Relaxed structures from a DFT study of Ni at the coincidence interface of Cu(111) with Ti-terminated TiN(111)

They can include metastable forms and reference structures, such as a clean host or a free molecule. Learned potentials proposed many of the starting structures, and made any amorphous part.

A slab (Cu84N27NiTi36, net moment 5.3 μB), relaxed in r2SCAN with the first 30 atoms held:
148
Lattice="7.5849 4.3791 0 -7.5849 4.3791 0 0 0 34.93" pbc="T T F"
N -1.696 2.94 12.618
N 3.361 2.94 12.618
N 0.833 7.319 12.618
N 0.833 1.48 12.66
N -4.224 4.399 12.66
N 0.833 4.399 12.66
N 5.889 4.399 12.66
N -1.696 5.859 12.66
N 3.361 5.859 12.66
Ti -2.523 1.507 13.802
Ti 2.534 1.507 13.802
Ti -0.041 2.94 13.802
Ti 5.015 2.94 13.802
Ti -2.523 4.372 13.802
Ti 2.534 4.372 13.802
Ti 0.006 5.886 13.802
Ti 2.487 7.319 13.802
Ti 0.006 8.751 13.802
Cu -1.696 2.94 16.009
Cu 3.361 2.94 16.009
Cu 0.833 7.319 16.009
Cu -0.502 0.866 16.082
Cu -4.089 2.943 16.082
Cu 0.968 2.943 16.082
Cu -5.553 5.011 16.082
Cu -0.496 5.011 16.082
Cu 4.561 5.011 16.082
Cu -3.03 5.244 16.082
Cu 2.026 5.245 16.082
Cu -1.56 7.322 16.082
Ni -1.695 2.939 4.735
Ti -0.014 0.028 6.488
Ti -2.526 1.5 6.494
Ti 2.517 1.478 6.505
Ti -5.057 2.939 6.488
Ti -0.033 2.939 6.494
Ti 5.049 2.939 6.505
Ti -2.526 4.379 6.494
Ti 2.517 4.401 6.506
Ti -0.014 5.851 6.488
N -5.911 4.395 7.648
N 1.674 5.862 7.648
N -0.848 7.318 7.648
N -0.852 1.478 7.663
N -3.383 2.939 7.662
N 1.687 2.939 7.654
N -0.852 4.401 7.662
N 4.198 4.389 7.654
N -3.386 5.868 7.654
Ti 0.837 1.481 8.877
Ti -1.695 2.939 8.891
Ti 3.361 2.939 8.878
Ti -4.225 4.403 8.877
Ti 0.837 4.398 8.877
Ti 5.886 4.396 8.877
Ti -1.699 5.862 8.877
Ti 3.36 5.854 8.877
Ti 0.833 7.318 8.871
N -0.01 0.019 10.146
N -5.067 2.939 10.146
N -0.01 5.859 10.146
N -2.539 1.478 10.152
N 2.519 1.48 10.152
N -0.008 2.94 10.152
N 5.046 2.939 10.152
N -2.539 4.401 10.152
N 2.518 4.399 10.152
Ti -0.85 1.476 11.424
Ti -3.386 2.94 11.424
Ti 1.67 2.94 11.424
Ti -5.907 4.403 11.421
Ti -0.85 4.404 11.424
Ti 4.206 4.404 11.424
Ti -3.379 5.855 11.424
Ti 1.677 5.856 11.421
Ti -0.857 7.319 11.421
Cu -2.936 2.19 18.154
Cu -0.421 2.24 18.154
Cu 2.12 2.189 18.154
Cu -6.779 4.393 18.155
Cu -4.222 4.401 18.158
Cu -1.722 4.393 18.155
Cu 0.835 4.401 18.158
Cu 3.334 4.393 18.154
Cu 5.892 4.401 18.158
Cu -2.949 6.62 18.154
Cu -0.408 6.569 18.154
Cu 2.107 6.62 18.154
Cu -1.688 1.482 20.222
Cu 0.836 1.48 20.215
Cu -5.488 3.675 20.222
Cu -2.961 3.667 20.223
Cu -0.431 3.675 20.222
Cu 2.095 3.667 20.223
Cu 4.625 3.675 20.222
Cu -4.216 5.861 20.222
Cu -1.693 5.859 20.215
Cu 0.84 5.861 20.222
Cu 3.364 5.859 20.215
Cu -0.433 8.046 20.223
Cu -0.429 0.751 22.286
Cu -4.223 2.94 22.286
Cu -1.694 2.941 22.285
Cu 0.834 2.94 22.286
Cu 3.363 2.941 22.285
Cu -5.486 5.131 22.285
Cu -2.957 5.13 22.286
Cu -0.43 5.131 22.285
Cu 2.1 5.13 22.286
Cu 4.627 5.131 22.285
Cu -1.695 7.319 22.286
Cu 0.835 7.32 22.285
Cu -2.955 2.213 24.351
Cu -0.427 2.212 24.352
Cu 2.101 2.213 24.351
Cu -6.748 4.402 24.351
Cu -4.22 4.402 24.351
Cu -1.691 4.402 24.351
Cu 0.837 4.402 24.351
Cu 3.365 4.402 24.351
Cu 5.893 4.402 24.351
Cu -2.955 6.591 24.352
Cu -0.427 6.592 24.351
Cu 2.101 6.591 24.352
Cu -1.688 1.485 26.411
Cu 0.84 1.484 26.41
Cu -5.481 3.674 26.411
Cu -2.953 3.674 26.411
Cu -0.424 3.674 26.411
Cu 2.104 3.674 26.411
Cu 4.633 3.674 26.411
Cu -4.217 5.864 26.411
Cu -1.688 5.863 26.41
Cu 0.84 5.864 26.411
Cu 3.369 5.863 26.41
Cu -0.424 8.053 26.411
Cu -0.424 0.755 28.452
Cu -4.217 2.944 28.452
Cu -1.689 2.944 28.453
Cu 0.839 2.944 28.452
Cu 3.368 2.944 28.453
Cu -5.481 5.134 28.452
Cu -2.953 5.134 28.452
Cu -0.424 5.134 28.452
Cu 2.104 5.134 28.452
Cu 4.632 5.133 28.452
Cu -1.689 7.323 28.452
Cu 0.84 7.323 28.453

A slab (Cu84N27NiTi36, net moment 5.4 μB), relaxed in r2SCAN with the first 30 atoms held:
148
Lattice="7.5849 4.3791 0 -7.5849 4.3791 0 0 0 34.93" pbc="T T F"
N -1.696 2.94 12.618
N 3.361 2.94 12.618
N 0.833 7.319 12.618
N 0.833 1.48 12.66
N -4.224 4.399 12.66
N 0.833 4.399 12.66
N 5.889 4.399 12.66
N -1.696 5.859 12.66
N 3.361 5.859 12.66
Ti -2.523 1.507 13.802
Ti 2.534 1.507 13.802
Ti -0.041 2.94 13.802
Ti 5.015 2.94 13.802
Ti -2.523 4.372 13.802
Ti 2.534 4.372 13.802
Ti 0.006 5.886 13.802
Ti 2.487 7.319 13.802
Ti 0.006 8.751 13.802
Cu -1.696 2.94 16.009
Cu 3.361 2.94 16.009
Cu 0.833 7.319 16.009
Cu -0.502 0.866 16.082
Cu -4.089 2.943 16.082
Cu 0.968 2.943 16.082
Cu -5.553 5.011 16.082
Cu -0.496 5.011 16.082
Cu 4.561 5.011 16.082
Cu -3.03 5.244 16.082
Cu 2.026 5.245 16.082
Cu -1.56 7.322 16.082
Ni -0.853 1.479 4.732
Ti -0.023 0.042 6.499
Ti -2.512 1.48 6.499
Ti 2.507 1.48 6.486
Ti -5.066 2.94 6.504
Ti -0.023 2.917 6.499
Ti 5.052 2.949 6.486
Ti -2.532 4.389 6.486
Ti 2.519 4.398 6.504
Ti -0.01 5.859 6.504
N -3.381 5.859 7.632
N -0.853 1.479 7.712
N -3.383 2.945 7.652
N 1.682 2.938 7.652
N -5.903 4.4 7.652
N -0.856 4.404 7.652
N 4.202 4.393 7.652
N 1.676 5.859 7.654
N -0.856 7.313 7.652
Ti 0.846 1.48 8.888
Ti 3.364 2.935 8.871
Ti -1.702 2.951 8.892
Ti -4.221 4.403 8.866
Ti 0.832 4.398 8.873
Ti 5.883 4.388 8.888
Ti -1.7 5.859 8.867
Ti 3.362 5.859 8.873
Ti 0.832 7.319 8.877
N -5.066 2.941 10.146
N 2.519 4.398 10.146
N -0.011 5.859 10.146
N -0.009 0.019 10.152
N -2.539 1.48 10.152
N 2.522 1.48 10.151
N -0.01 2.94 10.152
N 5.044 2.937 10.152
N -2.539 4.401 10.152
Ti -0.851 1.476 11.427
Ti -3.387 2.939 11.424
Ti 1.671 2.941 11.424
Ti -5.907 4.403 11.424
Ti -0.85 4.405 11.424
Ti 4.205 4.404 11.424
Ti -3.379 5.855 11.421
Ti 1.678 5.855 11.423
Ti -0.857 7.318 11.424
Cu -2.936 2.189 18.154
Cu -0.421 2.24 18.154
Cu 2.12 2.19 18.154
Cu -6.779 4.393 18.155
Cu -4.222 4.401 18.158
Cu -1.722 4.393 18.155
Cu 0.835 4.401 18.158
Cu 3.334 4.393 18.154
Cu 5.892 4.401 18.158
Cu -2.949 6.62 18.154
Cu -0.408 6.569 18.154
Cu 2.108 6.62 18.154
Cu -1.688 1.482 20.222
Cu 0.836 1.48 20.215
Cu -5.488 3.675 20.222
Cu -2.961 3.666 20.223
Cu -0.431 3.675 20.222
Cu 2.095 3.667 20.223
Cu 4.625 3.675 20.222
Cu -4.216 5.861 20.222
Cu -1.693 5.859 20.215
Cu 0.84 5.861 20.222
Cu 3.364 5.859 20.215
Cu -0.433 8.046 20.223
Cu -0.428 0.751 22.286
Cu -4.223 2.94 22.286
Cu -1.694 2.941 22.285
Cu 0.834 2.94 22.286
Cu 3.363 2.941 22.285
Cu -5.486 5.131 22.285
Cu -2.957 5.13 22.286
Cu -0.43 5.132 22.285
Cu 2.1 5.13 22.286
Cu 4.627 5.131 22.285
Cu -1.694 7.319 22.286
Cu 0.835 7.32 22.285
Cu -2.955 2.213 24.351
Cu -0.427 2.212 24.352
Cu 2.101 2.213 24.351
Cu -6.748 4.402 24.351
Cu -4.22 4.402 24.351
Cu -1.691 4.402 24.351
Cu 0.837 4.402 24.351
Cu 3.365 4.402 24.351
Cu 5.893 4.402 24.351
Cu -2.955 6.591 24.352
Cu -0.427 6.592 24.351
Cu 2.101 6.591 24.352
Cu -1.688 1.485 26.411
Cu 0.841 1.484 26.41
Cu -5.481 3.674 26.411
Cu -2.953 3.674 26.411
Cu -0.424 3.674 26.411
Cu 2.104 3.674 26.411
Cu 4.633 3.674 26.411
Cu -4.217 5.864 26.411
Cu -1.688 5.863 26.41
Cu 0.84 5.864 26.411
Cu 3.369 5.863 26.41
Cu -0.424 8.054 26.411
Cu -0.424 0.755 28.452
Cu -4.217 2.944 28.452
Cu -1.689 2.944 28.453
Cu 0.84 2.944 28.452
Cu 3.368 2.944 28.453
Cu -5.481 5.134 28.452
Cu -2.953 5.134 28.452
Cu -0.424 5.134 28.452
Cu 2.104 5.134 28.452
Cu 4.632 5.133 28.452
Cu -1.689 7.323 28.452
Cu 0.84 7.323 28.453

A slab (Cu83N27NiTi36, net moment 5.6 μB), relaxed in r2SCAN with the first 30 atoms held:
147
Lattice="7.5849 4.3791 0 -7.5849 4.3791 0 0 0 34.93" pbc="T T F"
N -1.696 2.94 12.618
N 3.361 2.94 12.618
N 0.833 7.319 12.618
N 0.833 1.48 12.66
N -4.224 4.399 12.66
N 0.833 4.399 12.66
N 5.889 4.399 12.66
N -1.696 5.859 12.66
N 3.361 5.859 12.66
Ti -2.523 1.507 13.802
Ti 2.534 1.507 13.802
Ti -0.041 2.94 13.802
Ti 5.015 2.94 13.802
Ti -2.523 4.372 13.802
Ti 2.534 4.372 13.802
Ti 0.006 5.886 13.802
Ti 2.487 7.319 13.802
Ti 0.006 8.751 13.802
Cu -1.696 2.94 16.009
Cu 3.361 2.94 16.009
Cu 0.833 7.319 16.009
Cu -0.502 0.866 16.082
Cu -4.089 2.943 16.082
Cu 0.968 2.943 16.082
Cu -5.553 5.011 16.082
Cu -0.496 5.011 16.082
Cu 4.561 5.011 16.082
Cu -3.03 5.244 16.082
Cu 2.026 5.245 16.082
Cu -1.56 7.322 16.082
Ti -0.01 0.02 6.503
Ti -2.538 1.48 6.502
Ti 2.518 1.48 6.502
Ti -5.067 2.94 6.502
Ti -0.01 2.939 6.502
Ti 5.046 2.94 6.502
Ti -2.538 4.399 6.503
Ti 2.518 4.399 6.502
Ti -0.01 5.859 6.502
N -0.853 1.48 7.656
N -3.381 2.939 7.656
N 1.676 2.939 7.656
N -5.909 4.399 7.656
N -0.853 4.399 7.656
N 4.204 4.399 7.656
N -3.381 5.859 7.656
N 1.676 5.859 7.656
N -0.853 7.319 7.656
Ti 0.833 1.48 8.877
Ti -1.696 2.939 8.881
Ti 3.361 2.939 8.881
Ti -4.224 4.399 8.877
Ti 0.833 4.399 8.877
Ti 5.889 4.399 8.877
Ti -1.695 5.859 8.877
Ti 3.361 5.859 8.877
Ti 0.833 7.319 8.881
N -0.01 0.02 10.15
N -2.538 1.48 10.15
N 2.519 1.48 10.15
N -5.067 2.94 10.15
N -0.011 2.94 10.15
N 5.046 2.94 10.15
N -2.538 4.399 10.15
N 2.518 4.399 10.15
N -0.01 5.86 10.15
Ti -0.851 1.476 11.425
Ti -3.386 2.94 11.424
Ti 1.67 2.94 11.424
Ti -5.907 4.404 11.424
Ti -0.851 4.404 11.424
Ti 4.206 4.404 11.424
Ti -3.379 5.855 11.424
Ti 1.678 5.855 11.424
Ti -0.858 7.319 11.424
Cu -2.937 2.189 18.154
Cu -0.421 2.24 18.154
Cu 2.12 2.189 18.154
Cu -6.779 4.393 18.154
Cu -4.222 4.4 18.158
Cu -1.723 4.392 18.154
Cu 0.834 4.401 18.158
Cu 3.334 4.392 18.154
Cu 5.891 4.401 18.158
Cu -2.949 6.619 18.154
Cu -0.408 6.569 18.154
Cu 2.107 6.619 18.154
Cu -1.688 1.482 20.223
Cu 0.835 1.48 20.215
Cu -5.488 3.675 20.222
Cu -2.962 3.666 20.223
Cu -0.432 3.675 20.223
Cu 2.094 3.666 20.223
Cu 4.625 3.675 20.222
Cu -4.216 5.86 20.222
Cu -1.693 5.859 20.215
Cu 0.84 5.861 20.222
Cu 3.363 5.858 20.215
Cu -0.434 8.046 20.223
Cu -0.428 0.753 22.288
Cu -4.223 2.939 22.285
Cu -1.694 2.941 22.286
Cu 0.834 2.94 22.287
Cu 3.363 2.941 22.285
Cu -5.486 5.131 22.284
Cu -2.955 5.129 22.288
Cu -0.43 5.131 22.286
Cu 2.098 5.129 22.288
Cu 4.627 5.131 22.284
Cu -1.694 7.319 22.285
Cu 0.834 7.32 22.285
Cu -2.956 2.212 24.348
Cu 2.103 2.212 24.348
Cu -6.746 4.404 24.349
Cu -4.217 4.402 24.349
Cu 3.365 4.401 24.349
Cu 5.895 4.404 24.349
Cu -2.953 6.591 24.35
Cu -0.426 6.594 24.348
Cu 2.101 6.591 24.35
Cu -0.426 2.221 24.358
Cu -1.683 4.398 24.357
Cu 0.831 4.398 24.357
Cu -1.683 1.492 26.404
Cu 0.834 1.492 26.403
Cu -5.48 3.673 26.406
Cu -2.943 3.674 26.404
Ni -0.424 3.673 26.411
Cu 2.094 3.674 26.404
Cu 4.632 3.673 26.406
Cu -4.218 5.864 26.406
Cu -1.684 5.853 26.403
Cu 0.835 5.854 26.404
Cu 3.37 5.863 26.405
Cu -0.424 8.051 26.405
Cu -0.425 0.748 28.445
Cu -4.216 2.944 28.445
Cu -1.685 2.946 28.429
Cu 0.834 2.945 28.428
Cu 3.366 2.944 28.445
Cu -5.483 5.134 28.445
Cu -2.958 5.135 28.445
Cu -0.425 5.127 28.428
Cu 2.108 5.135 28.445
Cu 4.633 5.134 28.445
Cu -1.689 7.32 28.445
Cu 0.839 7.321 28.445

A slab (Cu83N27NiTi36, net moment 5.6 μB), relaxed in r2SCAN with the first 30 atoms held:
147
Lattice="7.5849 4.3791 0 -7.5849 4.3791 0 0 0 34.93" pbc="T T F"
N -1.696 2.94 12.618
N 3.361 2.94 12.618
N 0.833 7.319 12.618
N 0.833 1.48 12.66
N -4.224 4.399 12.66
N 0.833 4.399 12.66
N 5.889 4.399 12.66
N -1.696 5.859 12.66
N 3.361 5.859 12.66
Ti -2.523 1.507 13.802
Ti 2.534 1.507 13.802
Ti -0.041 2.94 13.802
Ti 5.015 2.94 13.802
Ti -2.523 4.372 13.802
Ti 2.534 4.372 13.802
Ti 0.006 5.886 13.802
Ti 2.487 7.319 13.802
Ti 0.006 8.751 13.802
Cu -1.696 2.94 16.009
Cu 3.361 2.94 16.009
Cu 0.833 7.319 16.009
Cu -0.502 0.866 16.082
Cu -4.089 2.943 16.082
Cu 0.968 2.943 16.082
Cu -5.553 5.011 16.082
Cu -0.496 5.011 16.082
Cu 4.561 5.011 16.082
Cu -3.03 5.244 16.082
Cu 2.026 5.245 16.082
Cu -1.56 7.322 16.082
Ti -0.01 0.02 6.502
Ti -2.538 1.48 6.502
Ti 2.518 1.48 6.502
Ti -5.067 2.939 6.502
Ti -0.01 2.939 6.502
Ti 5.046 2.94 6.502
Ti -2.538 4.399 6.502
Ti 2.518 4.399 6.502
Ti -0.01 5.859 6.502
N -0.853 1.48 7.655
N -3.381 2.939 7.655
N 1.676 2.939 7.655
N -5.909 4.399 7.655
N -0.853 4.399 7.655
N 4.204 4.399 7.655
N -3.381 5.859 7.655
N 1.676 5.859 7.655
N -0.853 7.319 7.655
Ti 0.833 1.48 8.877
Ti -1.696 2.939 8.881
Ti 3.361 2.939 8.881
Ti -4.224 4.399 8.877
Ti 0.833 4.399 8.877
Ti 5.889 4.399 8.877
Ti -1.695 5.859 8.877
Ti 3.361 5.859 8.877
Ti 0.833 7.319 8.881
N -0.01 0.02 10.149
N -2.538 1.48 10.149
N 2.519 1.48 10.149
N -5.067 2.94 10.149
N -0.011 2.94 10.149
N 5.046 2.94 10.149
N -2.538 4.399 10.149
N 2.519 4.399 10.149
N -0.01 5.86 10.149
Ti -0.851 1.476 11.424
Ti -3.386 2.94 11.424
Ti 1.67 2.94 11.424
Ti -5.907 4.404 11.424
Ti -0.851 4.404 11.424
Ti 4.206 4.404 11.424
Ti -3.379 5.855 11.424
Ti 1.678 5.855 11.424
Ti -0.858 7.319 11.424
Cu -2.937 2.189 18.154
Cu -0.422 2.24 18.154
Cu 2.12 2.189 18.154
Cu -6.78 4.392 18.155
Cu -4.223 4.401 18.158
Cu -1.723 4.393 18.155
Cu 0.834 4.4 18.158
Cu 3.334 4.393 18.154
Cu 5.891 4.401 18.158
Cu -2.95 6.62 18.154
Cu -0.408 6.568 18.154
Cu 2.107 6.619 18.154
Cu -1.688 1.482 20.222
Cu 0.835 1.48 20.215
Cu -5.488 3.675 20.223
Cu -2.963 3.667 20.223
Cu -0.432 3.675 20.222
Cu 2.095 3.667 20.222
Cu 4.625 3.676 20.223
Cu -4.217 5.861 20.222
Cu -1.694 5.86 20.215
Cu 0.84 5.861 20.222
Cu 3.364 5.859 20.216
Cu -0.434 8.045 20.223
Cu -0.429 0.75 22.285
Cu -4.224 2.94 22.288
Cu -1.696 2.942 22.285
Cu 0.833 2.94 22.282
Cu 3.363 2.942 22.284
Cu -5.487 5.13 22.284
Cu -2.959 5.131 22.288
Cu -0.432 5.132 22.284
Cu 2.1 5.131 22.285
Cu 4.627 5.132 22.287
Cu -1.695 7.319 22.288
Cu 0.834 7.319 22.287
Cu -0.428 2.213 24.345
Cu 2.103 2.213 24.344
Cu 0.837 4.405 24.343
Cu -2.955 2.214 24.355
Cu -6.747 4.403 24.353
Cu -4.22 4.403 24.354
Cu -1.691 4.403 24.353
Cu 3.366 4.403 24.353
Cu 5.894 4.404 24.354
Cu -2.955 6.593 24.355
Cu -0.427 6.593 24.355
Cu 2.102 6.592 24.355
Cu -1.689 1.485 26.413
Cu 0.839 1.488 26.402
Cu -5.482 3.675 26.415
Cu -2.952 3.674 26.415
Cu -0.423 3.672 26.403
Cu 2.1 3.673 26.402
Cu 4.629 3.673 26.415
Cu -4.219 5.864 26.412
Cu -1.688 5.862 26.415
Cu 0.838 5.863 26.413
Cu 3.366 5.862 26.415
Cu -0.425 8.055 26.415
Ni 0.836 2.944 28.375
Cu -0.416 0.768 28.455
Cu -4.22 2.943 28.451
Cu -1.673 2.946 28.455
Cu 3.347 2.946 28.455
Cu -5.495 5.147 28.454
Cu -2.959 5.135 28.455
Cu -0.42 5.117 28.455
Cu 2.094 5.117 28.454
Cu 4.633 5.135 28.454
Cu -1.692 7.323 28.452
Cu 0.837 7.319 28.455

A slab (Cu83N27NiTi36, net moment 5.4 μB), relaxed in r2SCAN with the first 30 atoms held:
147
Lattice="7.5849 4.3791 0 -7.5849 4.3791 0 0 0 34.93" pbc="T T F"
N -1.696 2.94 12.618
N 3.361 2.94 12.618
N 0.833 7.319 12.618
N 0.833 1.48 12.66
N -4.224 4.399 12.66
N 0.833 4.399 12.66
N 5.889 4.399 12.66
N -1.696 5.859 12.66
N 3.361 5.859 12.66
Ti -2.523 1.507 13.802
Ti 2.534 1.507 13.802
Ti -0.041 2.94 13.802
Ti 5.015 2.94 13.802
Ti -2.523 4.372 13.802
Ti 2.534 4.372 13.802
Ti 0.006 5.886 13.802
Ti 2.487 7.319 13.802
Ti 0.006 8.751 13.802
Cu -1.696 2.94 16.009
Cu 3.361 2.94 16.009
Cu 0.833 7.319 16.009
Cu -0.502 0.866 16.082
Cu -4.089 2.943 16.082
Cu 0.968 2.943 16.082
Cu -5.553 5.011 16.082
Cu -0.496 5.011 16.082
Cu 4.561 5.011 16.082
Cu -3.03 5.244 16.082
Cu 2.026 5.245 16.082
Cu -1.56 7.322 16.082
Ni 1.674 2.94 4.731
Ti -0.004 0.029 6.486
Ti -2.538 1.479 6.504
Ti 2.505 1.502 6.499
Ti -5.068 2.939 6.504
Ti 0.015 2.939 6.499
Ti 5.035 2.939 6.486
Ti -2.538 4.399 6.504
Ti 2.506 4.376 6.499
Ti -0.004 5.849 6.486
N -0.853 7.318 7.632
N -0.855 1.474 7.652
N -3.381 2.939 7.654
N 1.675 2.939 7.712
N -5.913 4.394 7.652
N -0.855 4.405 7.652
N 4.21 4.398 7.652
N -3.375 5.859 7.652
N 1.672 5.864 7.652
Ti 0.826 1.468 8.888
Ti -1.694 2.939 8.877
Ti 3.374 2.939 8.892
Ti -4.224 4.4 8.873
Ti 0.826 4.41 8.888
Ti 5.892 4.394 8.867
Ti -1.693 5.863 8.867
Ti 3.361 5.857 8.873
Ti 0.828 7.318 8.871
N -2.537 1.479 10.146
N -5.068 2.939 10.146
N -2.537 4.4 10.146
N -0.011 0.017 10.152
N 2.519 1.479 10.152
N -0.012 2.94 10.152
N 5.049 2.939 10.152
N 2.519 4.399 10.152
N -0.011 5.862 10.152
Ti -0.852 1.476 11.424
Ti -3.386 2.94 11.422
Ti 1.67 2.94 11.426
Ti -5.906 4.403 11.423
Ti -0.851 4.404 11.424
Ti 4.206 4.405 11.424
Ti -3.379 5.854 11.424
Ti 1.679 5.856 11.424
Ti -0.858 7.319 11.42
Cu -2.937 2.189 18.154
Cu -0.422 2.24 18.155
Cu 2.12 2.189 18.155
Cu -6.779 4.392 18.155
Cu -4.222 4.4 18.157
Cu -1.723 4.392 18.155
Cu 0.834 4.4 18.159
Cu 3.333 4.392 18.155
Cu 5.89 4.4 18.158
Cu -2.95 6.619 18.154
Cu -0.408 6.569 18.153
Cu 2.106 6.619 18.154
Cu -1.689 1.481 20.222
Cu 0.835 1.48 20.217
Cu -5.488 3.676 20.222
Cu -2.961 3.665 20.222
Cu -0.431 3.674 20.225
Cu 2.094 3.665 20.225
Cu 4.624 3.673 20.221
Cu -4.216 5.86 20.222
Cu -1.692 5.858 20.215
Cu 0.84 5.861 20.222
Cu 3.362 5.859 20.214
Cu -0.434 8.046 20.222
Cu -0.43 0.752 22.288
Cu -4.223 2.939 22.283
Cu -1.694 2.938 22.287
Cu 0.833 2.939 22.293
Cu 3.361 2.939 22.287
Cu -5.486 5.132 22.287
Cu -2.954 5.128 22.282
Cu -0.428 5.131 22.287
Cu 2.097 5.129 22.287
Cu 4.623 5.129 22.282
Cu -1.695 7.319 22.283
Cu 0.834 7.323 22.282
Cu -2.956 2.208 24.347
Cu -4.216 4.403 24.346
Cu 5.89 4.403 24.346
Cu -2.954 6.587 24.347
Cu -0.424 6.594 24.347
Cu 2.099 6.594 24.347
Cu -0.424 2.213 24.361
Cu 2.099 2.213 24.361
Cu -6.747 4.409 24.35
Cu -1.684 4.397 24.35
Cu 0.837 4.399 24.36
Cu 3.359 4.397 24.351
Cu -1.681 1.489 26.407
Cu 0.84 1.506 26.446
Cu -5.484 3.674 26.397
Cu -2.951 3.673 26.396
Cu -0.405 3.661 26.446
Cu 2.083 3.662 26.445
Cu 4.629 3.673 26.397
Cu -4.226 5.867 26.407
Cu -1.689 5.859 26.396
Cu 0.839 5.853 26.407
Cu 3.367 5.859 26.396
Cu -0.423 8.054 26.396
Cu -0.439 0.731 28.418
Cu -1.714 2.941 28.418
Cu 3.391 2.94 28.418
Cu -5.468 5.11 28.419
Cu -2.951 5.13 28.446
Cu 4.628 5.13 28.446
Cu -0.436 5.153 28.419
Cu 2.113 5.154 28.418
Cu 0.839 7.324 28.447
Cu -4.218 2.942 28.452
Cu -1.69 7.321 28.452
